Relaxed structures from a DFT study of bis(1-dimethylamino-2-methyl-2-propoxo)nickel adsorbed on hydroxylated α-Al2O3(0001), with 15.3 bridging OH per nm²

They can include metastable forms and reference structures, such as a clean host or a free molecule. Learned potentials proposed many of the starting structures, and made any amorphous part.

The free adsorbate (C12H28N2NiO2), relaxed in r2SCAN+rVV10:
45
C12H28N2NiO2
Ni -0.077 0.307 0.204
O 1.571 1.021 -0.154
C 1.718 1.298 -1.518
C 2.845 2.314 -1.703
C 2.065 0.018 -2.292
C 0.397 1.933 -1.968
N -0.751 1.185 -1.368
C -1.326 0.211 -2.317
C -1.824 2.115 -0.962
H 2.63 3.219 -1.133
H 3.777 1.888 -1.327
H 2.987 2.58 -2.754
H 3.057 -0.321 -1.986
H 1.362 -0.779 -2.046
H 2.072 0.169 -3.376
H 0.367 2.943 -1.557
H 0.272 1.999 -3.056
H -1.774 0.741 -3.167
H -0.551 -0.455 -2.684
H -2.082 -0.367 -1.789
H -2.621 1.536 -0.5
H -1.428 2.823 -0.237
H -2.202 2.659 -1.837
O -1.747 -0.321 0.618
C -1.673 -1.481 1.397
C -1.392 -2.705 0.512
C -3.003 -1.683 2.121
C -0.574 -1.227 2.436
N 0.595 -0.563 1.78
C 1.179 0.462 2.669
C 1.657 -1.532 1.442
H -2.256 -2.878 -0.133
H -1.21 -3.614 1.094
H -0.536 -2.518 -0.138
H -2.989 -2.569 2.761
H -3.798 -1.804 1.383
H -3.234 -0.808 2.73
H -0.974 -0.519 3.162
H -0.241 -2.123 2.973
H 2 0.943 2.142
H 1.537 -0.003 3.596
H 0.419 1.204 2.905
H 2.079 -1.956 2.362
H 1.249 -2.336 0.836
H 2.426 -1.006 0.88

A slab (Al49C12H49N2NiO86), relaxed in r2SCAN+rVV10 with the first 35 atoms held:
199
Lattice="12.5758 0 0 -6.2879 10.891 0 0 0 31" pbc="T T F"
Al 0.001 0 5
Al 8.085 1.556 5
Al 3.594 3.112 5
Al -0.897 4.668 5
Al 7.187 6.224 5
Al 2.696 7.78 5
Al -1.796 9.335 5
O 11.002 0.59 5.137
O 1.299 1.069 5.137
O 3.871 1.453 5.137
O 6.511 2.146 5.137
O 9.383 2.625 5.137
O -0.621 3.009 5.137
O 2.019 3.702 5.137
O 4.892 4.181 5.137
O 7.464 4.565 5.137
O -2.472 5.258 5.137
O 0.401 5.737 5.137
O 2.972 6.121 5.137
O 5.612 6.814 5.137
O -4.091 7.293 5.137
O -1.519 7.677 5.137
O 1.121 8.369 5.137
O 3.994 8.848 5.137
O 6.565 9.233 5.137
O -3.37 9.925 5.137
O -0.498 10.404 5.137
O 2.074 10.789 5.137
Al 5.391 1.038 6.002
Al 0.899 2.594 6.002
Al 8.984 4.149 6.002
Al 4.492 5.705 6.002
Al 0.001 7.261 6.002
Al -4.49 8.817 6.002
Al 3.594 10.373 6.002
Al 2.695 0.519 6.282
Al 10.78 2.075 6.281
Al 6.288 3.631 6.28
Al 1.798 5.187 6.282
Al -2.694 6.743 6.28
Al 5.39 8.299 6.282
Al 0.899 9.854 6.281
O 4.274 0.065 7.282
O 6.788 0.559 7.277
O 9.598 0.933 7.278
O -0.217 1.62 7.283
O 2.297 2.115 7.279
O 5.105 2.488 7.279
O 7.868 3.178 7.278
O 10.383 3.672 7.277
O 0.616 4.044 7.278
O 3.377 4.733 7.281
O 5.89 5.227 7.277
O 8.7 5.601 7.277
O -1.114 6.289 7.281
O 1.4 6.783 7.279
O 4.208 7.156 7.28
O 6.969 7.845 7.28
O -3.092 8.339 7.278
O -0.283 8.712 7.279
O 2.479 9.4 7.282
O 4.991 9.894 7.279
O -4.775 10.267 7.28
Al 8.086 1.555 8.145
Al -0.893 4.666 8.15
Al 7.187 6.223 8.145
Al 3.593 3.11 8.154
Al 2.697 7.778 8.154
Al -1.796 9.333 8.151
Al -6.287 10.888 8.155
Al 5.382 1.038 8.612
Al 0.898 2.59 8.614
Al 8.983 4.152 8.607
Al 4.488 5.707 8.613
Al 0.001 7.262 8.611
Al -4.497 8.82 8.614
Al 3.591 10.37 8.612
O 8.361 0.124 9.462
O 11.179 0.475 9.475
O 1.113 0.958 9.468
O 3.866 1.676 9.468
O 6.693 2.036 9.463
O 9.197 2.525 9.462
O -0.622 3.235 9.46
O 2.202 3.59 9.471
O 4.704 4.075 9.463
O 7.464 4.789 9.456
O -2.286 5.146 9.468
O 0.216 5.633 9.467
O 2.973 6.344 9.468
O 5.792 6.701 9.474
O 8.303 7.186 9.46
O -1.518 7.901 9.464
O 1.305 8.257 9.47
O 3.807 8.742 9.471
O 6.557 9.454 9.464
O -3.19 9.81 9.476
O -0.683 10.299 9.463
Al 2.693 0.516 10.409
Al 10.781 2.075 10.38
Al 6.285 3.631 10.376
Al 1.8 5.186 10.392
Al -2.689 6.743 10.381
Al 5.383 8.296 10.408
Al 0.9 9.853 10.384
Al 12.557 0.013 10.726
Al 8.057 1.578 10.709
Al 3.571 3.131 10.728
Al -0.918 4.689 10.721
Al 7.172 6.243 10.707
Al 2.68 7.796 10.727
Al -1.815 9.358 10.721
O 6.935 0.448 11.606
H 4.825 0.608 11.647
O 9.591 1.123 11.586
O -0.416 1.554 11.602
O 2.44 2.003 11.61
H 0.346 2.159 11.623
O 5.116 2.658 11.566
O 7.664 3.101 11.624
O -2.037 3.556 11.62
H 8.415 3.719 11.636
O 0.621 4.214 11.571
O 3.171 4.653 11.631
O 6.049 5.109 11.598
O 8.71 5.765 11.562
O -1.317 6.21 11.63
O 1.549 6.668 11.612
O 4.207 7.345 11.61
O 6.783 7.775 11.602
O -2.928 8.217 11.622
H 7.521 8.409 11.625
O -0.275 8.884 11.575
O 2.277 9.333 11.616
O 5.145 9.781 11.625
H 3.039 9.936 11.634
O -4.774 10.437 11.584
O -2.212 10.88 11.622
H 3.916 5.277 11.668
H -0.558 6.819 11.653
H 7.334 0.167 12.433
H -1.597 3.26 12.422
H 6.46 4.786 12.403
H 1.943 6.397 12.446
H -2.485 7.903 12.415
H 9.669 1.526 12.451
H 2.783 1.713 12.458
H 5.278 2.911 12.474
H 0.793 4.478 12.474
H 8.89 6.008 12.469
H 4.288 7.613 12.535
H -0.131 9.163 12.48
H 5.508 9.472 12.466
H -4.694 10.612 12.526
H 11.121 0.408 13.385
H 6.48 6.76 13.4
H 1.807 8.333 13.702
H -3.064 9.778 13.748
H -4.273 7.845 14.038
H 2.997 10.236 14.043
C 11.229 0.766 14.402
C 6.403 6.368 14.41
H 7.083 5.514 14.549
H -0.307 1.04 14.566
H 10.582 1.642 14.564
H 5.375 6.062 14.598
C 1.766 8.124 14.772
C -2.992 9.897 14.83
H 1.71 7.043 14.925
O 4.154 8.019 14.934
H 3.391 0.072 15.049
C -4.414 7.882 15.121
O -5.37 10.031 15.077
C 3.172 10.146 15.118
H 0.858 8.57 15.191
Ni 5.677 9.018 15.159
H -2.08 9.4 15.177
N 6.759 7.438 15.359
N 4.577 10.591 15.352
C 3.021 8.659 15.464
C -4.232 9.348 15.537
H -3.711 7.186 15.599
H 2.475 10.808 15.65
C 11.063 0.234 16.716
C 6.56 6.907 16.723
H 12.116 0.488 16.828
H 5.512 6.634 16.829
H 10.447 1.132 16.852
H 7.19 6.019 16.867
C 2.909 8.375 16.969
C -4.061 9.56 17.05
H 2.654 7.322 17.109
H -3.754 10.593 17.225
H 6.818 7.649 17.471
H 3.862 8.544 17.471
H -3.304 8.901 17.484
H 2.138 8.981 17.453
H 4.497 10.389 17.463
H -5.005 9.414 17.576

A slab (Al49C12H49N2NiO86), relaxed in r2SCAN+rVV10 with the first 35 atoms held:
199
Lattice="12.5758 0 0 -6.2879 10.891 0 0 0 31" pbc="T T F"
Al 0.001 0 5
Al 8.085 1.556 5
Al 3.594 3.112 5
Al -0.897 4.668 5
Al 7.187 6.224 5
Al 2.696 7.78 5
Al -1.796 9.335 5
O 11.002 0.59 5.137
O 1.299 1.069 5.137
O 3.871 1.453 5.137
O 6.511 2.146 5.137
O 9.383 2.625 5.137
O -0.621 3.009 5.137
O 2.019 3.702 5.137
O 4.892 4.181 5.137
O 7.464 4.565 5.137
O -2.472 5.258 5.137
O 0.401 5.737 5.137
O 2.972 6.121 5.137
O 5.612 6.814 5.137
O -4.091 7.293 5.137
O -1.519 7.677 5.137
O 1.121 8.369 5.137
O 3.994 8.848 5.137
O 6.565 9.233 5.137
O -3.37 9.925 5.137
O -0.498 10.404 5.137
O 2.074 10.789 5.137
Al 5.391 1.038 6.002
Al 0.899 2.594 6.002
Al 8.984 4.149 6.002
Al 4.492 5.705 6.002
Al 0.001 7.261 6.002
Al -4.49 8.817 6.002
Al 3.594 10.373 6.002
Al 2.696 0.519 6.28
Al 10.778 2.076 6.281
Al 6.289 3.63 6.281
Al 1.798 5.186 6.28
Al -2.693 6.742 6.281
Al 5.389 8.299 6.281
Al 0.9 9.854 6.281
O 4.276 0.06 7.279
O 6.79 0.557 7.278
O 9.595 0.933 7.278
O -0.217 1.623 7.279
O 2.298 2.113 7.273
O 5.106 2.486 7.279
O 7.866 3.181 7.282
O 10.381 3.674 7.276
O 0.617 4.045 7.276
O 3.378 4.731 7.278
O 5.89 5.229 7.279
O 8.697 5.603 7.28
O -1.111 6.288 7.28
O 1.403 6.782 7.28
O 4.207 7.156 7.282
O 6.967 7.848 7.284
O -3.092 8.339 7.28
O -0.279 8.71 7.276
O 2.478 9.4 7.28
O 4.992 9.895 7.281
O -4.776 10.266 7.282
Al -0.002 0.004 8.148
Al 3.595 3.107 8.149
Al -1.788 9.33 8.145
Al 8.084 1.556 8.159
Al -0.895 4.665 8.151
Al 7.185 6.226 8.151
Al 2.696 7.782 8.157
Al 5.392 1.028 8.614
Al 0.898 2.594 8.607
Al 8.977 4.154 8.612
Al 4.49 5.701 8.609
Al 0.01 7.256 8.611
Al -4.495 8.825 8.611
Al 3.588 10.379 8.612
O 8.367 0.115 9.472
O 11.182 0.491 9.469
O 1.116 0.961 9.457
O 3.859 1.651 9.455
O 6.7 2.023 9.466
O 9.199 2.526 9.456
O -0.617 3.244 9.454
O 2.209 3.573 9.465
O 4.704 4.07 9.461
O 7.454 4.802 9.47
O -2.286 5.154 9.462
O 0.224 5.629 9.47
O 2.975 6.326 9.469
O 5.787 6.709 9.479
O 8.296 7.194 9.461
O -1.51 7.896 9.458
O 1.305 8.245 9.48
O 3.798 8.746 9.467
O 6.56 9.468 9.476
O -3.188 9.808 9.482
O -0.68 10.29 9.465
Al 2.684 0.502 10.399
Al 10.786 2.113 10.394
Al 6.289 3.619 10.38
Al 1.814 5.156 10.391
Al -2.694 6.739 10.362
Al 5.375 8.326 10.384
Al 0.913 9.851 10.412
Al -0.019 0.049 10.711
Al 8.111 1.574 10.738
Al 3.584 3.067 10.718
Al -0.905 4.698 10.727
Al 7.165 6.262 10.721
Al 2.679 7.751 10.732
Al -1.787 9.347 10.708
O 6.967 0.459 11.601
O 9.641 1.242 11.637
O -0.4 1.574 11.602
H 5.319 1.734 11.601
O 2.448 1.965 11.607
H 0.345 2.198 11.63
O 5.134 2.689 11.583
O 7.674 3.129 11.587
O -2.059 3.601 11.575
H 8.44 3.726 11.618
O 0.63 4.202 11.567
O 3.184 4.587 11.631
O 5.975 5.158 11.614
O 8.696 5.788 11.569
O -1.306 6.226 11.626
O 1.572 6.619 11.618
H -0.548 6.837 11.631
O 4.233 7.46 11.632
O 6.757 7.8 11.611
O -2.906 8.208 11.608
H 7.499 8.424 11.64
O -0.274 8.908 11.614
O 2.258 9.267 11.637
O 5.068 9.865 11.599
O -4.804 10.453 11.617
O -2.187 10.882 11.581
H 4.033 5.048 11.652
H 3.099 9.734 11.697
H 10.053 0.404 11.868
H 4.653 6.639 11.9
H -2.405 7.821 12.333
H -1.829 3.229 12.429
H 6.298 4.774 12.436
H 5.348 9.485 12.437
H 7.241 0.2 12.484
H 2.689 1.771 12.524
H 0.759 4.463 12.479
H 8.858 6.05 12.475
H 1.952 6.38 12.466
H -0.177 9.268 12.505
H -4.751 10.88 12.476
H -2.354 10.87 12.531
H 6.313 2.096 13.369
H -3.774 9.065 13.391
H 2.321 3.586 13.572
H 0.243 7.582 13.74
H 4.491 3.13 13.958
H -1.971 7.894 14.152
C 6.587 1.964 14.408
C -4.077 9.133 14.431
H 7.246 1.106 14.531
O 2.876 1.117 14.643
H 1.01 2.923 14.579
C 2.01 3.366 14.593
H -4.765 9.966 14.561
H 7.106 2.87 14.746
H -4.574 8.199 14.723
C 0.476 7.736 14.794
O -0.379 9.978 14.804
Ni 4.39 0.105 14.931
H 1.49 8.137 14.86
C 4.412 2.863 15.014
H 1.965 4.307 15.149
N 5.381 1.748 15.232
C -1.932 8.244 15.184
C 2.975 2.386 15.261
H 0.448 6.769 15.303
N -2.902 9.373 15.294
C -0.496 8.728 15.438
H 4.701 3.732 15.621
H -2.247 7.415 15.831
C 5.84 1.679 16.637
H 6.555 0.863 16.72
C 2.586 2.288 16.743
C -3.414 9.505 16.676
H -4.115 10.335 16.702
H 1.514 2.087 16.812
H 6.328 2.624 16.908
C -0.141 8.843 16.928
H -3.93 8.58 16.965
H 0.926 9.057 17.017
H 3.102 1.469 17.244
H 5.01 1.502 17.314
H 2.796 3.216 17.281
H -2.604 9.692 17.374
H -0.676 9.664 17.405
H -0.353 7.92 17.475

A slab (Al49C12H49N2NiO86), relaxed in r2SCAN+rVV10 with the first 35 atoms held:
199
Lattice="12.5758 0 0 -6.2879 10.891 0 0 0 31" pbc="T T F"
Al 0.001 0 5
Al 8.085 1.556 5
Al 3.594 3.112 5
Al -0.897 4.668 5
Al 7.187 6.224 5
Al 2.696 7.78 5
Al -1.796 9.335 5
O 11.002 0.59 5.137
O 1.299 1.069 5.137
O 3.871 1.453 5.137
O 6.511 2.146 5.137
O 9.383 2.625 5.137
O -0.621 3.009 5.137
O 2.019 3.702 5.137
O 4.892 4.181 5.137
O 7.464 4.565 5.137
O -2.472 5.258 5.137
O 0.401 5.737 5.137
O 2.972 6.121 5.137
O 5.612 6.814 5.137
O -4.091 7.293 5.137
O -1.519 7.677 5.137
O 1.121 8.369 5.137
O 3.994 8.848 5.137
O 6.565 9.233 5.137
O -3.37 9.925 5.137
O -0.498 10.404 5.137
O 2.074 10.789 5.137
Al 5.391 1.038 6.002
Al 0.899 2.594 6.002
Al 8.984 4.149 6.002
Al 4.492 5.705 6.002
Al 0.001 7.261 6.002
Al -4.49 8.817 6.002
Al 3.594 10.373 6.002
Al 2.696 0.52 6.28
Al 10.78 2.076 6.281
Al 6.289 3.632 6.282
Al 1.798 5.186 6.281
Al -2.694 6.741 6.282
Al 5.39 8.297 6.281
Al 0.899 9.854 6.28
O 4.277 0.063 7.276
O 6.791 0.56 7.277
O 9.599 0.933 7.277
O -0.215 1.62 7.282
O 2.296 2.112 7.279
O 5.107 2.487 7.278
O 7.87 3.18 7.282
O 10.384 3.674 7.277
O 0.616 4.044 7.278
O 3.375 4.731 7.279
O 5.89 5.227 7.28
O 8.698 5.604 7.283
O -1.114 6.289 7.28
O 1.399 6.784 7.278
O 4.208 7.155 7.279
O 6.969 7.845 7.284
O -3.094 8.338 7.281
O -0.283 8.712 7.275
O 2.478 9.401 7.28
O 4.993 9.892 7.28
O -4.778 10.266 7.282
Al -1.793 9.335 8.143
Al 6.285 10.889 8.148
Al 8.088 1.558 8.151
Al 3.595 3.11 8.154
Al -0.895 4.667 8.151
Al 7.184 6.221 8.16
Al 2.696 7.777 8.152
Al 5.394 1.04 8.608
Al 0.898 2.592 8.612
Al 8.981 4.157 8.615
Al 4.484 5.7 8.614
Al 0.003 7.261 8.611
Al -4.496 8.817 8.606
Al 3.587 10.375 8.609
O 3.863 1.663 9.449
O 8.367 0.128 9.464
O 11.189 0.478 9.463
O 1.111 0.95 9.472
O 6.702 2.037 9.465
O 9.211 2.523 9.46
O -0.617 3.233 9.464
O 2.203 3.577 9.472
O 4.7 4.072 9.46
O 7.465 4.795 9.473
O -2.291 5.153 9.472
O 0.218 5.63 9.46
O 2.963 6.342 9.459
O 5.791 6.698 9.474
O 8.285 7.2 9.481
O -1.509 7.901 9.462
O 1.296 8.263 9.475
O 3.797 8.741 9.458
O 6.563 9.443 9.484
O -3.186 9.822 9.464
O -0.677 10.299 9.459
Al 2.701 0.518 10.368
Al 10.794 2.08 10.388
Al 6.284 3.627 10.4
Al 1.803 5.173 10.386
Al -2.698 6.753 10.403
Al 5.353 8.279 10.382
Al 0.911 9.873 10.409
Al 12.545 0.009 10.713
Al 8.092 1.59 10.719
Al 3.585 3.106 10.731
Al -0.919 4.705 10.72
Al 7.159 6.238 10.742
Al 2.645 7.8 10.724
Al -1.75 9.342 10.703
H -3.716 8.768 11.48
O 6.942 0.482 11.589
O 9.625 1.108 11.567
O -0.405 1.53 11.631
H 5.296 1.72 11.58
O 2.445 1.96 11.596
H 0.348 2.146 11.649
O 5.125 2.677 11.586
O 7.69 3.113 11.611
O -2.033 3.56 11.608
H 8.435 3.736 11.643
O 0.613 4.217 11.577
O 3.173 4.631 11.624
O 6.016 5.101 11.597
O 8.7 5.807 11.599
O -1.329 6.226 11.618
O 1.544 6.65 11.61
O 4.178 7.312 11.561
O -2.91 8.249 11.591
O -0.254 8.916 11.609
O 2.278 9.332 11.622
O 5.11 9.781 11.587
H 3.036 9.94 11.641
O -4.789 10.387 11.628
O -2.193 10.877 11.566
H 3.938 5.232 11.651
H -0.596 6.86 11.673
O 6.674 7.732 11.675
H 7.26 8.485 11.798
H -1.637 3.288 12.438
H 6.318 4.749 12.437
H 1.959 6.371 12.43
H 7.19 0.207 12.475
H 9.773 1.374 12.474
H 2.702 1.737 12.502
H 0.738 4.538 12.471
H 8.904 6.17 12.463
H 4.374 7.539 12.468
H -0.183 9.271 12.505
H 5.389 9.55 12.474
H -4.697 10.805 12.492
H -2.335 10.875 12.521
H 6.246 2.162 13.365
H -3.652 8.766 13.45
H 2.177 3.438 13.555
H 0.489 7.678 13.611
H 4.362 3.086 13.952
H -1.752 7.902 14.012
C 6.517 2.033 14.405
H 7.22 1.21 14.525
H 0.896 2.651 14.503
C -3.943 8.916 14.483
O 2.864 0.958 14.579
C 1.863 3.158 14.56
H -4.644 9.745 14.578
C 0.724 7.826 14.664
H 1.709 8.292 14.728
H 6.98 2.963 14.763
O -0.264 10.016 14.757
Ni 4.435 0.033 14.889
H -4.404 7.995 14.862
C 4.285 2.791 15.001
H 1.742 4.072 15.149
C -1.705 8.177 15.069
N 5.319 1.736 15.215
C 2.877 2.221 15.22
H 0.765 6.849 15.155
C -0.302 8.735 15.345
N -2.738 9.236 15.271
H 4.509 3.665 15.629
H -1.956 7.292 15.67
C 5.764 1.676 16.624
H 6.523 0.901 16.707
H 1.418 1.799 16.743
C 2.476 2.069 16.694
C -3.174 9.322 16.682
H -3.972 10.059 16.748
C 0.068 8.819 16.834
H 6.196 2.644 16.911
H 1.133 9.049 16.917
H -3.553 8.345 17.008
H 3.036 1.277 17.186
H 4.938 1.448 17.29
H 2.617 2.999 17.252
H -2.357 9.619 17.33
H -0.471 9.617 17.342
H -0.12 7.878 17.359

A slab (Al49C12H49N2NiO86), relaxed in r2SCAN+rVV10 with the first 35 atoms held:
199
Lattice="12.5758 0 0 -6.2879 10.891 0 0 0 31" pbc="T T F"
Al 0.001 0 5
Al 8.085 1.556 5
Al 3.594 3.112 5
Al -0.897 4.668 5
Al 7.187 6.224 5
Al 2.696 7.78 5
Al -1.796 9.335 5
O 11.002 0.59 5.137
O 1.299 1.069 5.137
O 3.871 1.453 5.137
O 6.511 2.146 5.137
O 9.383 2.625 5.137
O -0.621 3.009 5.137
O 2.019 3.702 5.137
O 4.892 4.181 5.137
O 7.464 4.565 5.137
O -2.472 5.258 5.137
O 0.401 5.737 5.137
O 2.972 6.121 5.137
O 5.612 6.814 5.137
O -4.091 7.293 5.137
O -1.519 7.677 5.137
O 1.121 8.369 5.137
O 3.994 8.848 5.137
O 6.565 9.233 5.137
O -3.37 9.925 5.137
O -0.498 10.404 5.137
O 2.074 10.789 5.137
Al 5.391 1.038 6.002
Al 0.899 2.594 6.002
Al 8.984 4.149 6.002
Al 4.492 5.705 6.002
Al 0.001 7.261 6.002
Al -4.49 8.817 6.002
Al 3.594 10.373 6.002
Al 2.695 0.52 6.282
Al 10.781 2.074 6.281
Al 6.287 3.632 6.281
Al 1.799 5.186 6.281
Al -2.694 6.742 6.28
Al 5.39 8.299 6.282
Al 0.899 9.854 6.281
O 4.274 0.064 7.28
O 6.787 0.558 7.279
O 9.594 0.931 7.281
O -0.215 1.62 7.28
O 2.301 2.114 7.28
O 5.104 2.487 7.28
O 7.868 3.178 7.279
O 10.384 3.67 7.275
O 0.619 4.043 7.278
O 3.376 4.735 7.279
O 5.891 5.23 7.275
O 8.703 5.601 7.276
O -1.111 6.286 7.28
O 1.4 6.785 7.28
O 4.207 7.159 7.279
O 6.971 7.846 7.28
O -3.091 8.338 7.278
O -0.283 8.712 7.277
O 2.476 9.403 7.285
O 4.991 9.895 7.279
O -4.774 10.267 7.28
Al 8.081 1.557 8.148
Al -0.891 4.661 8.149
Al -1.795 9.334 8.144
Al 3.595 3.115 8.159
Al 7.188 6.223 8.15
Al 2.698 7.78 8.156
Al -6.287 10.89 8.151
Al 5.384 1.037 8.61
Al 0.906 2.59 8.616
Al 8.983 4.149 8.604
Al 4.488 5.711 8.612
Al 0.005 7.255 8.61
Al -4.497 8.818 8.612
Al 3.584 10.376 8.615
O 7.466 4.8 9.448
O 8.346 0.127 9.477
O 11.184 0.479 9.466
O 1.115 0.963 9.471
O 3.872 1.659 9.477
O 6.692 2.039 9.466
O 9.206 2.516 9.453
O -0.616 3.229 9.461
O 2.213 3.578 9.474
O 4.705 4.078 9.453
O -2.28 5.136 9.462
O 0.223 5.626 9.467
O 2.971 6.351 9.464
O 5.796 6.71 9.468
O 8.299 7.186 9.46
O -1.515 7.888 9.458
O 1.293 8.26 9.478
O 3.801 8.749 9.468
O 6.562 9.456 9.468
O -3.193 9.805 9.476
O -0.693 10.297 9.468
Al 2.695 0.512 10.413
Al 10.786 2.074 10.385
Al 6.295 3.665 10.374
Al 1.817 5.177 10.39
Al -2.693 6.717 10.367
Al 5.384 8.3 10.393
Al 0.884 9.858 10.398
Al 12.55 0.021 10.719
Al 8.078 1.589 10.713
Al 3.603 3.106 10.739
Al -0.903 4.68 10.72
Al 7.168 6.256 10.728
Al 2.663 7.813 10.73
Al -1.827 9.311 10.701
O 6.87 0.517 11.622
O 9.601 1.098 11.566
O -0.422 1.543 11.628
O 2.494 1.979 11.64
O 5.16 2.748 11.606
O 7.697 3.129 11.575
O -2.036 3.554 11.606
H 8.447 3.747 11.602
O 0.634 4.205 11.57
O 3.195 4.647 11.612
O 6.024 5.137 11.58
H 3.955 5.253 11.64
O 8.71 5.747 11.553
O -1.311 6.199 11.629
O 1.552 6.662 11.615
O 4.203 7.34 11.576
O 6.764 7.773 11.635
O -2.945 8.17 11.585
O -0.292 8.921 11.605
O 2.249 9.347 11.616
O 5.135 9.784 11.609
O -4.789 10.45 11.598
H 5.548 1.865 11.656
H 0.329 2.16 11.654
H -0.551 6.804 11.657
H 7.508 8.399 11.662
H 2.996 9.968 11.653
O -2.265 10.781 11.661
H 4.83 0.379 11.844
H -1.645 3.263 12.433
H 6.301 4.784 12.427
H 1.946 6.378 12.443
H -2.523 7.84 12.382
H 5.534 9.507 12.437
H 7.111 0.263 12.524
H 9.766 1.331 12.479
H 2.805 1.752 12.529
H 0.781 4.458 12.481
H 8.884 5.982 12.463
H 4.367 7.601 12.482
H -0.188 9.309 12.48
H -4.675 10.84 12.467
H 6.437 2.603 13.385
H -3.226 9.579 13.367
H 2.341 3.679 13.646
H 0.898 8.153 13.698
H 4.546 3.502 14.003
H -1.388 8.363 14.073
C 6.752 2.533 14.417
C -3.548 9.467 14.396
H 7.479 1.729 14.53
H -3.954 8.46 14.561
H -4.314 10.21 14.617
H 7.21 3.487 14.715
C 2.092 3.553 14.7
O 0.043 10.519 14.719
H 1.123 3.053 14.785
C 1.093 8.352 14.751
H 2.068 8.838 14.821
O 3.128 1.398 14.853
Ni 4.742 0.532 14.988
C 4.535 3.272 15.07
C -1.357 8.672 15.12
H 2.015 4.541 15.165
N 5.595 2.243 15.282
H 1.142 7.398 15.285
N -2.408 9.714 15.298
C 3.151 2.694 15.396
C 0.037 9.27 15.369
H 4.783 4.183 15.634
H -1.587 7.794 15.739
H 6.878 1.484 16.749
C 6.092 2.232 16.674
C -2.938 9.717 16.678
H -3.649 10.536 16.765
C 2.819 2.65 16.896
H 6.502 3.22 16.924
H -3.444 8.764 16.879
C 0.373 9.44 16.858
H 1.418 9.744 16.947
H 1.762 2.398 17.014
H -0.233 10.224 17.312
H 3.392 1.876 17.407
H 5.298 1.992 17.373
H 3 3.609 17.39
H 0.237 8.512 17.422
H -2.139 9.851 17.4

The free adsorbate (C12H28N2NiO2), relaxed in r2SCAN+rVV10:
45
C12H28N2NiO2
Ni 0.001 0.003 -0.387
O 1.523 1.023 -0.42
C 2.601 0.329 0.141
C 3.907 0.979 -0.313
C 2.527 0.367 1.675
C 2.529 -1.095 -0.426
N 1.11 -1.568 -0.408
C 0.839 -2.435 0.757
C 0.801 -2.337 -1.631
H 3.962 0.988 -1.402
H 3.934 2.012 0.039
H 4.782 0.457 0.084
H 2.674 1.396 2.008
H 1.538 0.055 2.016
H 3.287 -0.262 2.15
H 2.834 -1.042 -1.472
H 3.172 -1.821 0.086
H 1.423 -3.36 0.674
H 1.114 -1.923 1.674
H -0.225 -2.658 0.77
H -0.246 -2.63 -1.594
H 0.967 -1.704 -2.501
H 1.446 -3.222 -1.694
O -1.52 -1.017 -0.446
C -2.602 -0.331 0.117
C -2.54 -0.393 1.651
C -3.905 -0.974 -0.356
C -2.526 1.101 -0.427
N -1.107 1.574 -0.391
C -0.789 2.362 -1.599
C -0.844 2.423 0.789
H -2.69 -1.427 1.968
H -3.303 0.229 2.13
H -1.554 -0.086 2.005
H -4.782 -0.458 0.043
H -3.934 -2.012 -0.021
H -3.952 -0.966 -1.446
H -2.823 1.065 -1.476
H -3.172 1.819 0.091
H 0.258 2.655 -1.551
H -1.433 3.249 -1.653
H -0.949 1.744 -2.481
H -1.428 3.349 0.717
H -1.126 1.896 1.696
H 0.22 2.646 0.813
